Relaxed surfaces of CAl2Hg2 (R-3m)

Miller indices refer to the conventional cell with roughly a = 3.1 Å, c = 28.7 Å. A slab's termination, or an adsorbate's site, needn't be the most stable one. Unless it was free, the lattice is the bulk crystal's, which may come from another functional.

A (01-15) slab (8 Al, 4 C and 8 Hg atoms), relaxed in RPBE:
20
Lattice="3.2059 0 0 1.6029 10.4663 0 0 0 22.349" pbc="T T F"
Hg 2.089 1.476 6.528
Hg 2.856 4.268 6.957
Al 3.174 9.362 7.257
C 1.569 8.123 7.557
Al 3.169 6.799 7.823
Al 1.575 8.184 9.646
Hg 1.511 0.372 9.669
C 3.182 6.818 9.943
Hg 3.123 3.062 9.984
Al 1.577 5.465 10.297
Al 3.18 6.899 12.043
C 1.577 5.546 12.396
Hg 1.531 9.301 12.354
Hg 1.527 1.524 12.672
Al 3.175 4.18 12.693
Al 1.564 5.565 14.515
C 3.17 4.241 14.782
Al 1.569 3.003 15.083
Hg 1.244 8.096 15.382
Hg 2.076 0.422 15.817

A (01-15) slab with O added as an adsorbate (16 Al, 8 C, 16 Hg and 1 O atoms), relaxed in RPBE with the first 20 atoms held:
41
Lattice="6.4117 0 0 1.6029 10.4663 0 0 0 22.349" pbc="T T F"
Hg 2.089 1.476 5.278
Hg 5.294 1.476 5.278
Hg 2.856 4.268 5.707
Hg 6.062 4.268 5.707
Al 3.174 9.362 6.007
Al 6.38 9.362 6.007
C 1.569 8.123 6.307
C 4.775 8.123 6.307
Al 3.169 6.799 6.573
Al 6.375 6.799 6.573
Hg 1.511 0.372 8.419
Hg 4.717 0.372 8.419
Al 1.575 8.184 8.396
Al 4.781 8.184 8.396
Hg 3.123 3.062 8.734
Hg 6.329 3.062 8.734
C 3.182 6.818 8.693
C 6.388 6.818 8.693
Al 1.577 5.465 9.047
Al 4.783 5.465 9.047
Al 3.197 6.925 10.781
Al 6.372 6.935 10.765
C 1.589 5.611 11.127
Hg 1.5 9.315 11.066
C 4.775 5.558 11.225
Hg 4.71 9.212 11.174
Hg 3.295 1.532 11.513
Hg 6.501 1.669 11.581
Al 3.132 4.264 11.552
Al 6.433 4.385 11.722
Al 1.676 5.918 13.228
Al 4.676 5.448 13.423
C 3.051 4.401 13.633
C 6.457 4.844 13.742
Hg 1.587 8.439 14.152
Al 3.556 2.508 14.253
Hg 4.773 8.099 14.389
Al 1.325 3.662 14.455
Hg 5.345 0.57 14.681
O 1.997 2.194 15.075
Hg 4.065 9.263 18.784

A (01-15) slab with O added as an adsorbate (16 Al, 8 C, 16 Hg and 1 O atoms), relaxed in RPBE with the first 20 atoms held:
41
Lattice="6.4117 0 0 1.6029 10.4663 0 0 0 22.349" pbc="T T F"
Hg 2.089 1.476 5.278
Hg 5.294 1.476 5.278
Hg 2.856 4.268 5.707
Hg 6.062 4.268 5.707
Al 3.174 9.362 6.007
Al 6.38 9.362 6.007
C 1.569 8.123 6.307
C 4.775 8.123 6.307
Al 3.169 6.799 6.573
Al 6.375 6.799 6.573
Hg 1.511 0.372 8.419
Hg 4.717 0.372 8.419
Al 1.575 8.184 8.396
Al 4.781 8.184 8.396
Hg 3.123 3.062 8.734
Hg 6.329 3.062 8.734
C 3.182 6.818 8.693
C 6.388 6.818 8.693
Al 1.577 5.465 9.047
Al 4.783 5.465 9.047
Al 6.373 6.901 10.775
Al 3.162 6.862 10.986
C 1.563 5.441 11.075
C 4.793 5.504 11.097
Hg 1.524 9.33 11.064
Hg 4.766 9.335 11.057
Al 3.237 4.052 11.367
Hg 4.956 1.565 11.465
Al 6.362 4.23 11.486
Hg 1.678 0.908 12.547
O 3.128 6.888 12.968
Al 1.782 5.605 13.102
Al 4.602 5.699 13.149
C 3.215 4.15 13.503
C 6.428 4.501 13.585
Al 4.912 3.133 13.794
Al 1.535 3.151 13.977
Hg 6.128 8.189 14.076
Hg 4.931 0.586 14.902
Hg 1.523 2.578 16.8
Hg 3.615 8.646 18.447
